Relaxed crystal structures

ZrSn2O6 (R-3m), relaxed in r2SCAN+rVV10:
{"group": "R-3m", "cell": {"a": 3.32, "c": 33.716}, "sites": [["Zr", "3a", 0, 0, 0], ["Sn", "6c", 0, 0, 0.4361], ["O", "6c", 0, 0, 0.0766], ["O", "6c", 0, 0, 0.203], ["O", "6c", 0, 0, 0.3594]]}

ZrSn2O6 (Pbcn), relaxed in r2SCAN+rVV10:
{"group": "Pbcn", "cell": {"a": 14.464, "b": 5.711, "c": 5.229}, "sites": [["Zr", "4c", 0, 0.1802, 0.25], ["Sn", "8d", 0.3317, 0.1681, 0.2655], ["O", "8d", 0.0921, 0.3967, 0.4391], ["O", "8d", 0.4235, 0.3937, 0.4226], ["O", "8d", 0.7558, 0.3944, 0.4073]]}

ZrSn2O6 (P21/c), relaxed in r2SCAN+rVV10:
{"group": "P2_1/c", "cell": {"a": 15.641, "b": 4.839, "c": 5.682, "beta": 89.49}, "sites": [["Zr", "4e", 0.4155, -0.0051, 0.1895], ["Sn", "4e", 0.0827, 0.0001, 0.1678], ["Sn", "4e", 0.7515, 0.0027, 0.1757], ["O", "4e", 0.026, 0.2714, 0.394], ["O", "4e", 0.3577, 0.2887, 0.3864], ["O", "4e", 0.6921, 0.2539, 0.4134], ["O", "4e", 0.1395, 0.7291, 0.3908], ["O", "4e", 0.479, 0.7324, 0.403], ["O", "4e", 0.8073, 0.722, 0.3947]]}

ZrSn2O6 (P21/c), relaxed in r2SCAN+rVV10:
{"group": "P2_1/c", "cell": {"a": 15.904, "b": 4.836, "c": 5.709, "beta": 84.95}, "sites": [["Zr", "4e", 0.418, -0.0036, 0.7096], ["Sn", "4e", 0.0832, -0.0015, 0.1363], ["Sn", "4e", 0.2492, 0.0022, 0.411], ["O", "4e", 0.0316, 0.8032, 0.8608], ["O", "4e", 0.1347, 0.2, 0.4102], ["O", "4e", 0.1974, 0.7978, 0.1382], ["O", "4e", 0.3043, 0.2137, 0.6736], ["O", "4e", 0.3611, 0.7965, 0.4178], ["O", "4e", 0.4773, 0.2378, 0.4156]]}

ZrSn2O6 (Pca21), relaxed in r2SCAN+rVV10:
{"group": "Pca2_1", "cell": {"a": 5.711, "b": 28.889, "c": 5.224}, "sites": [["Zr", "4a", 0.4385, 0.0431, 0.25], ["Zr", "4a", 0.9352, 0.1292, 0.2469], ["Sn", "4a", 0.4188, 0.2134, 0.2663], ["Sn", "4a", 0.9165, 0.2953, 0.2648], ["Sn", "4a", 0.4164, 0.3772, 0.265], ["Sn", "4a", 0.9164, 0.4591, 0.265], ["O", "4a", 0.6501, -0.0039, 0.4289], ["O", "4a", 0.6505, 0.0901, 0.0687], ["O", "4a", 0.1477, 0.0817, 0.074], ["O", "4a", 0.1499, 0.1747, 0.4431], ["O", "4a", 0.644, 0.1674, 0.42], ["O", "4a", 0.645, 0.2573, 0.0914], ["O", "4a", 0.143, 0.251, 0.0959], ["O", "4a", 0.1436, 0.3395, 0.4369], ["O", "4a", 0.6434, 0.333, 0.436], ["O", "4a", 0.6437, 0.4213, 0.0932], ["O", "4a", 0.1436, 0.4149, 0.0933], ["O", "4a", 0.1436, 0.5032, 0.4367]]}

ZrSn2O6 (P21/c), relaxed in r2SCAN+rVV10:
{"group": "P2_1/c", "cell": {"a": 22.41, "b": 5.215, "c": 7.465, "beta": 99.45}, "sites": [["Zr", "4e", 0.052, 0.2428, 0.3573], ["Zr", "4e", 0.1164, 0.7438, 0.1742], ["Sn", "4e", 0.2242, 0.247, 0.8562], ["Sn", "4e", 0.2807, 0.7468, 0.6852], ["Sn", "4e", 0.3904, 0.2495, 0.8431], ["Sn", "4e", 0.4449, 0.7499, 0.6711], ["O", "4e", 0.03, 0.5566, 0.1877], ["O", "4e", 0.0619, 0.0611, 0.0956], ["O", "4e", 0.1045, 0.5792, 0.9254], ["O", "4e", 0.1411, 0.0847, 0.832], ["O", "4e", 0.1983, 0.5723, 0.7097], ["O", "4e", 0.23, 0.0704, 0.6013], ["O", "4e", 0.273, 0.5799, 0.4359], ["O", "4e", 0.3083, 0.0833, 0.3274], ["O", "4e", 0.3621, 0.5785, 0.1992], ["O", "4e", 0.3973, 0.0788, 0.0906], ["O", "4e", 0.438, 0.5793, 0.9236], ["O", "4e", 0.4732, 0.0781, 0.8141]]}

ZrSn2O6 (P21/c), relaxed in r2SCAN+rVV10:
{"group": "P2_1/c", "cell": {"a": 31.791, "b": 4.837, "c": 5.706, "beta": 95.16}, "sites": [["Zr", "4e", 0.3753, -0.0021, 0.6327], ["Zr", "4e", 0.4579, 0.0044, 0.2972], ["Sn", "4e", 0.0416, -0.0001, 0.1785], ["Sn", "4e", 0.1247, 0.0001, 0.5355], ["Sn", "4e", 0.2079, -0.0013, 0.8918], ["Sn", "4e", 0.2909, 0.0017, 0.2491], ["O", "4e", 0.0165, 0.8087, 0.8735], ["O", "4e", 0.0667, 0.1917, 0.4834], ["O", "4e", 0.0995, 0.8082, 0.2309], ["O", "4e", 0.15, 0.1929, 0.8395], ["O", "4e", 0.1824, 0.8058, 0.589], ["O", "4e", 0.2335, 0.1985, 0.1924], ["O", "4e", 0.2651, 0.7986, 0.95], ["O", "4e", 0.3183, 0.2145, 0.5387], ["O", "4e", 0.3471, 0.7972, 0.3122], ["O", "4e", 0.4053, 0.2398, 0.3696], ["O", "4e", 0.4283, 0.7699, 0.5672], ["O", "4e", 0.4885, 0.2267, 0.5992]]}

ZrSn2O6 (Pbcn), relaxed in r2SCAN+rVV10:
{"group": "Pbcn", "cell": {"a": 4.819, "b": 5.721, "c": 15.862}, "sites": [["Zr", "4c", 0, 0.5005, 0.25], ["Sn", "8d", -0.0016, 0.1567, 0.4171], ["O", "8d", 0.2137, 0.8799, 0.471], ["O", "8d", 0.2153, 0.2015, 0.3073], ["O", "8d", 0.7753, 0.4249, 0.3611]]}

ZrSn2O6 (P21/c), relaxed in r2SCAN+rVV10:
{"group": "P2_1/c", "cell": {"a": 31.304, "b": 4.937, "c": 5.548, "beta": 93.51}, "sites": [["Zr", "4e", 0.0382, 0.0303, 0.2723], ["Zr", "4e", 0.1261, 0.5249, 0.1561], ["Sn", "4e", 0.205, 0.0051, 0.2612], ["Sn", "4e", 0.2894, 0.5004, 0.1213], ["Sn", "4e", 0.3736, 0.0005, 0.9729], ["Sn", "4e", 0.4579, 0.5001, 0.8242], ["O", "4e", 0.0076, 0.7488, 0.0398], ["O", "4e", 0.0733, 0.2127, 0.5796], ["O", "4e", 0.0908, 0.7229, 0.8526], ["O", "4e", 0.1515, 0.2005, 0.3448], ["O", "4e", 0.1753, 0.7184, 0.4875], ["O", "4e", 0.2315, 0.1894, 0.5768], ["O", "4e", 0.263, 0.6936, 0.8179], ["O", "4e", 0.3149, 0.188, 0.9287], ["O", "4e", 0.3483, 0.6882, 0.1657], ["O", "4e", 0.3989, 0.1859, 0.2815], ["O", "4e", 0.4327, 0.6857, 0.5154], ["O", "4e", 0.483, 0.1853, 0.6333]]}
